Relaxed structures from a DFT study of these cases:
- the reaction Hf* + F* + CF3COOH(g) → Hf(CF3COO)* + HF(g) at a top Hf atom (originally bonded to already come out onto the surface, 6.3 Å from its site, and has 6 F) on fluorinated monoclinic HfO2(-111), with 18.3 F per nm²
- the reaction Hf(CF3COO)* + 3 F* → Hf vacancy + HfF3(CF3COO)(g) at a top Hf atom (originally bonded to already come out onto the surface, 6.3 Å from its site, and has 6 F) on fluorinated monoclinic HfO2(-111), with 18.3 F per nm²
- the reaction Hf* + 4 F* → Hf vacancy + HfF4(g) at a top Hf atom (originally bonded to already come out onto the surface, 6.3 Å from its site, and has 6 F) on fluorinated monoclinic HfO2(-111), with 18.3 F per nm²
- the reaction Hf* + 4 F* + CF3COOH(g) → Hf vacancy + HfF3(CF3COO)(g) + HF(g) at a top Hf atom (originally bonded to already come out onto the surface, 6.3 Å from its site, and has 6 F) on fluorinated monoclinic HfO2(-111), with 18.3 F per nm²
- a top Hf atom (originally bonded to already come out onto the surface, 6.3 Å from its site, and has 6 F) carrying 1 CF3COO (the surface has 1 F fewer) on fluorinated monoclinic HfO2(-111), with 18.3 F per nm²

They can include metastable forms and reference structures, such as a clean host or a free molecule. Learned potentials proposed many of the starting structures, and made any amorphous part.

A slab (C2F50Hf36O50), relaxed in r2SCAN+rVV10 with the first 48 atoms held:
138
Lattice="11.8704 0 0 -4.9449 11.0328 0 0 0 30" pbc="T T F"
F 9.338 1.95 6.002
F 3.736 5.632 6
F -1.868 9.308 6
F 6.496 1.331 6.55
F 0.893 5.012 6.549
F 7.156 8.689 6.55
F 2.478 2.904 6.79
F 8.741 6.584 6.793
F 3.136 10.257 6.793
F -0.059 2.375 6.91
F 6.208 6.051 6.912
F 0.603 9.726 6.913
F 7.902 3.656 7.112
F 2.297 7.333 7.113
F -3.308 11.009 7.113
F 10.588 0.273 7.436
F 4.982 3.952 7.436
F -0.624 7.63 7.437
O 4.238 0.622 7.831
Hf 9.644 2.478 7.787
O -1.368 4.301 7.831
Hf 4.039 6.155 7.787
O 4.898 7.978 7.832
Hf -1.566 9.832 7.787
Hf 6.326 0.195 8.047
Hf 0.721 3.875 8.045
Hf 6.986 7.552 8.046
Hf 3.796 2.488 8.232
Hf -1.809 6.166 8.234
Hf 4.457 9.844 8.233
F 8.348 0.873 8.5
F 2.743 4.551 8.499
F -2.862 8.229 8.502
Hf 0.484 0.349 8.714
Hf 6.749 4.027 8.713
Hf 1.143 7.705 8.713
F 1.806 2.053 8.871
O 5.873 2.157 8.941
F 8.072 5.729 8.873
O 0.267 5.835 8.941
F 2.467 9.407 8.875
O 6.533 9.512 8.942
O -0.677 2.062 9.205
O 5.588 5.74 9.205
O -0.017 9.419 9.206
O 8.494 3.226 9.455
O 2.889 6.904 9.455
O -2.716 10.583 9.456
O 3.794 2.905 10.186
O -1.795 6.573 10.179
O 4.478 10.292 10.165
O 6.605 0.19 10.487
O 1.011 3.878 10.538
O 7.259 7.556 10.484
O 0.213 0.263 10.802
O 6.475 3.942 10.817
O 0.884 7.613 10.827
Hf 5.475 1.985 11.113
Hf -0.118 5.663 11.128
Hf 6.166 9.326 11.084
O 4.207 0.409 11.246
Hf -0.282 2.31 11.245
O 4.858 7.788 11.246
O -1.385 4.081 11.291
Hf 5.971 5.997 11.305
Hf 0.377 9.675 11.321
Hf 8.531 3.506 11.521
O 4.011 5.365 11.539
Hf 2.934 7.161 11.493
O -1.563 9.027 11.546
Hf -2.666 10.81 11.486
O 9.657 1.697 11.596
Hf 8.358 0.117 11.712
Hf 2.793 3.772 11.8
Hf -2.85 7.46 11.75
O 1.765 1.817 12.033
O 8.008 5.55 11.997
O 2.446 9.217 12.022
O 7.233 1.898 12.287
O -3.975 9.269 12.308
O 1.643 5.6 12.379
O 5.107 10.206 12.63
O 4.48 2.844 12.696
O -1.183 6.5 12.663
F -0.149 2.6 13.327
O 5.941 6.286 13.349
O 0.466 10.026 13.374
O 8.679 3.681 13.595
O 3.244 7.352 13.602
O -2.272 10.962 13.56
O 8.046 0.011 13.917
O 2.373 3.647 13.934
O -3.257 7.338 13.869
Hf 1.539 1.597 14.103
Hf 7.641 5.404 14.111
F 0.741 7.481 14.057
Hf 2.149 9.123 14.123
O 0.184 0.091 14.275
Hf 7.684 2.113 14.446
F -0.007 5.102 14.54
Hf 1.981 5.676 14.523
F 6.154 8.742 14.505
F 9.786 1.664 14.646
O 6.448 3.771 14.607
Hf -3.54 9.348 14.564
Hf 5.176 10.726 14.565
F 5.681 1.323 14.679
Hf -1.275 6.863 14.703
Hf 4.504 3.385 14.788
O -1.525 8.846 14.94
O 3.954 5.288 15.032
Hf 4.848 7.082 15.105
Hf -0.684 10.679 15.12
F 3.345 1.679 15.16
F 3.947 9.173 15.319
F 9.261 5.502 15.45
F 6.642 6.204 15.728
F 2.449 7.213 15.824
F 1.134 9.695 15.751
F 0.814 2.324 15.893
F -2.795 10.831 15.885
F 7.862 1.852 16.329
F 7.861 8.632 16.269
F 1.574 4.707 16.448
F -0.316 6.827 16.375
O 5.557 11.004 16.648
F 4.623 3.164 16.674
F 4.479 0.085 16.943
F 4.874 7.447 16.958
Hf 0.283 3.507 17.47
F -1.289 4.496 17.573
C 10.725 0.55 17.728
O -0.73 1.725 17.881
F 6.282 9.665 18.981
F 4.228 10.369 19.006
C 5.506 10.745 19.004
F 1.19 3.571 19.093
F 10.703 0.412 20.103

A slab (C2F50Hf36O50), relaxed in r2SCAN+rVV10 with the first 48 atoms held:
138
Lattice="11.8704 0 0 -4.9449 11.0328 0 0 0 30" pbc="T T F"
F 9.338 1.95 6.002
F 3.736 5.632 6
F -1.868 9.308 6
F 6.496 1.331 6.55
F 0.893 5.012 6.549
F 7.156 8.689 6.55
F 2.478 2.904 6.79
F 8.741 6.584 6.793
F 3.136 10.257 6.793
F -0.059 2.375 6.91
F 6.208 6.051 6.912
F 0.603 9.726 6.913
F 7.902 3.656 7.112
F 2.297 7.333 7.113
F -3.308 11.009 7.113
F 10.588 0.273 7.436
F 4.982 3.952 7.436
F -0.624 7.63 7.437
O 4.238 0.622 7.831
Hf 9.644 2.478 7.787
O -1.368 4.301 7.831
Hf 4.039 6.155 7.787
O 4.898 7.978 7.832
Hf -1.566 9.832 7.787
Hf 6.326 0.195 8.047
Hf 0.721 3.875 8.045
Hf 6.986 7.552 8.046
Hf 3.796 2.488 8.232
Hf -1.809 6.166 8.234
Hf 4.457 9.844 8.233
F 8.348 0.873 8.5
F 2.743 4.551 8.499
F -2.862 8.229 8.502
Hf 0.484 0.349 8.714
Hf 6.749 4.027 8.713
Hf 1.143 7.705 8.713
F 1.806 2.053 8.871
O 5.873 2.157 8.941
F 8.072 5.729 8.873
O 0.267 5.835 8.941
F 2.467 9.407 8.875
O 6.533 9.512 8.942
O -0.677 2.062 9.205
O 5.588 5.74 9.205
O -0.017 9.419 9.206
O 8.494 3.226 9.455
O 2.889 6.904 9.455
O -2.716 10.583 9.456
O 3.784 2.895 10.175
O -1.812 6.577 10.19
O 4.482 10.265 10.178
O 6.599 0.188 10.454
O 0.959 3.821 10.473
O 7.294 7.564 10.529
O 0.228 0.261 10.807
O 6.486 3.929 10.807
O 0.852 7.638 10.811
Hf 5.501 1.965 11.044
Hf -0.115 5.655 11.126
Hf 6.165 9.317 11.098
Hf -0.3 2.297 11.244
O 4.201 0.434 11.265
O -1.394 4.07 11.345
Hf 5.968 5.985 11.296
O 4.894 7.768 11.251
Hf 0.371 9.668 11.316
Hf 8.527 3.474 11.521
O 4.037 5.35 11.499
Hf 2.912 7.128 11.505
Hf -2.662 10.854 11.498
O 9.624 1.677 11.553
O -1.582 9.053 11.578
Hf 8.354 0.093 11.723
Hf 2.719 3.837 11.754
Hf -2.828 7.445 11.784
O 8 5.527 12.042
O 2.426 9.211 11.985
O 1.726 1.852 12.096
O 1.658 5.594 12.128
O 7.197 1.856 12.294
O -3.954 9.298 12.369
O 4.519 2.921 12.613
O -1.184 6.504 12.702
O 5.155 10.242 12.651
F -0.291 2.442 13.356
O 5.862 6.08 13.39
O 0.481 10.054 13.357
O 3.424 7.47 13.537
O 8.654 3.567 13.593
O -2.274 11.03 13.632
O 2.429 3.656 13.886
O -3.262 7.292 13.928
O 3.121 11.002 13.906
Hf 7.671 5.328 14.124
F 0.791 7.493 14.063
Hf 2.152 9.049 14.077
Hf 1.444 1.683 14.195
F 0.111 5.003 14.32
F 6.06 8.607 14.412
O 0.211 0.053 14.481
Hf 7.708 2.013 14.474
Hf 4.531 3.258 14.515
Hf -3.439 9.347 14.47
F 5.601 1.32 14.561
Hf 5.181 10.582 14.63
O 6.457 3.69 14.718
Hf -1.138 6.776 14.738
O -1.444 8.777 14.837
F 9.746 1.506 14.961
Hf 4.736 6.887 14.978
Hf -0.641 10.631 15.118
F 9.449 5.254 15.242
F 3.335 1.79 15.338
O 3.997 5.026 15.281
F 3.824 9.129 15.381
Hf 1.808 5.035 15.513
F 0.932 2.9 15.719
F 6.693 6.163 15.723
F 1.11 9.557 15.741
F 2.654 6.926 15.838
F -2.603 10.629 15.978
F 0.244 6.304 16.244
F 7.635 8.754 16.197
F 7.575 1.728 16.351
F 5.627 10.256 16.678
O -2.265 7.206 16.847
F 4.704 0.251 16.859
F 5.153 7.634 16.863
F 2.115 4.489 17.273
F 8.157 4.501 17.636
C -2.992 6.746 17.726
F -1.581 4.828 17.883
Hf 6.533 8.855 17.99
C 9.086 5.287 18.219
O 7.901 7.329 18.309
F -4.319 10.277 18.676
F 5.36 8.584 19.438
F 8.943 5.198 19.535

A slab (C2F50Hf36O50), relaxed in r2SCAN+rVV10 with the first 48 atoms held:
138
Lattice="11.8704 0 0 -4.9449 11.0328 0 0 0 30" pbc="T T F"
F 9.338 1.95 6.002
F 3.736 5.632 6
F -1.868 9.308 6
F 6.496 1.331 6.55
F 0.893 5.012 6.549
F 7.156 8.689 6.55
F 2.478 2.904 6.79
F 8.741 6.584 6.793
F 3.136 10.257 6.793
F -0.059 2.375 6.91
F 6.208 6.051 6.912
F 0.603 9.726 6.913
F 7.902 3.656 7.112
F 2.297 7.333 7.113
F -3.308 11.009 7.113
F 10.588 0.273 7.436
F 4.982 3.952 7.436
F -0.624 7.63 7.437
O 4.238 0.622 7.831
Hf 9.644 2.478 7.787
O -1.368 4.301 7.831
Hf 4.039 6.155 7.787
O 4.898 7.978 7.832
Hf -1.566 9.832 7.787
Hf 6.326 0.195 8.047
Hf 0.721 3.875 8.045
Hf 6.986 7.552 8.046
Hf 3.796 2.488 8.232
Hf -1.809 6.166 8.234
Hf 4.457 9.844 8.233
F 8.348 0.873 8.5
F 2.743 4.551 8.499
F -2.862 8.229 8.502
Hf 0.484 0.349 8.714
Hf 6.749 4.027 8.713
Hf 1.143 7.705 8.713
F 1.806 2.053 8.871
O 5.873 2.157 8.941
F 8.072 5.729 8.873
O 0.267 5.835 8.941
F 2.467 9.407 8.875
O 6.533 9.512 8.942
O -0.677 2.062 9.205
O 5.588 5.74 9.205
O -0.017 9.419 9.206
O 8.494 3.226 9.455
O 2.889 6.904 9.455
O -2.716 10.583 9.456
O 3.787 2.904 10.177
O -1.805 6.573 10.191
O 4.483 10.272 10.17
O 6.596 0.192 10.45
O 0.968 3.85 10.479
O 7.284 7.559 10.517
O 0.217 0.255 10.806
O 6.482 3.933 10.809
O 0.862 7.625 10.817
Hf 5.494 1.97 11.049
Hf -0.113 5.661 11.14
Hf 6.164 9.317 11.093
O 4.88 7.771 11.245
O 4.209 0.433 11.265
Hf -0.284 2.297 11.25
O -1.386 4.074 11.349
Hf 5.969 5.988 11.29
Hf 0.369 9.666 11.309
Hf 8.534 3.479 11.517
O 4.029 5.347 11.513
Hf 2.919 7.124 11.505
Hf -2.666 10.869 11.5
O 9.632 1.681 11.563
O -1.575 9.052 11.566
Hf 8.355 0.104 11.708
Hf 2.705 3.814 11.761
Hf -2.823 7.448 11.775
O 1.738 1.856 12.046
O 8.014 5.526 12.025
O 2.437 9.211 11.978
O 1.651 5.589 12.223
O 7.193 1.866 12.284
O -3.942 9.284 12.338
O 4.488 2.916 12.638
O 5.126 10.228 12.639
O -1.172 6.527 12.713
F -0.265 2.448 13.345
O 5.911 6.17 13.363
O 0.482 10.015 13.355
O 8.636 3.576 13.59
O 3.389 7.441 13.562
O -2.251 11.02 13.617
O 2.353 3.645 13.92
O -3.261 7.289 13.924
O 3.107 11.023 13.892
Hf 7.658 5.331 14.108
F 0.878 7.404 14.094
Hf 2.179 9.091 14.065
Hf 1.443 1.662 14.263
O -4.727 11.029 14.349
F 0.013 4.973 14.354
F 6.113 8.637 14.377
Hf -3.438 9.346 14.439
F 5.586 1.318 14.549
Hf 7.676 2.028 14.465
Hf 4.481 3.295 14.535
Hf 5.21 10.645 14.605
O 6.421 3.706 14.699
Hf -1.195 6.778 14.768
O -1.433 8.778 14.834
F 9.728 1.544 14.933
Hf 4.82 6.99 14.976
O 4.025 5.148 15.095
Hf 1.86 5.438 15.092
Hf -0.645 10.633 15.108
F 9.394 5.26 15.273
F 3.9 9.165 15.333
F 3.343 1.8 15.36
F 6.693 6.166 15.724
F 1.134 9.568 15.726
F 0.67 2.244 15.883
F 2.789 7.082 15.94
F -2.629 10.653 15.94
F 0.264 6.455 16.188
F 7.656 8.761 16.181
F 7.556 1.744 16.342
F 1.927 4.413 16.646
F 5.687 10.325 16.643
O -2.265 7.225 16.843
F 4.681 0.205 16.868
F 5.234 7.71 16.871
F 8.151 4.552 17.722
C -2.981 6.79 17.746
F -1.579 4.871 17.899
Hf 6.596 8.954 17.988
C 9.103 5.34 18.262
O 7.931 7.397 18.331
F -4.217 10.357 18.647
F 5.402 8.73 19.425
F 8.996 5.28 19.584
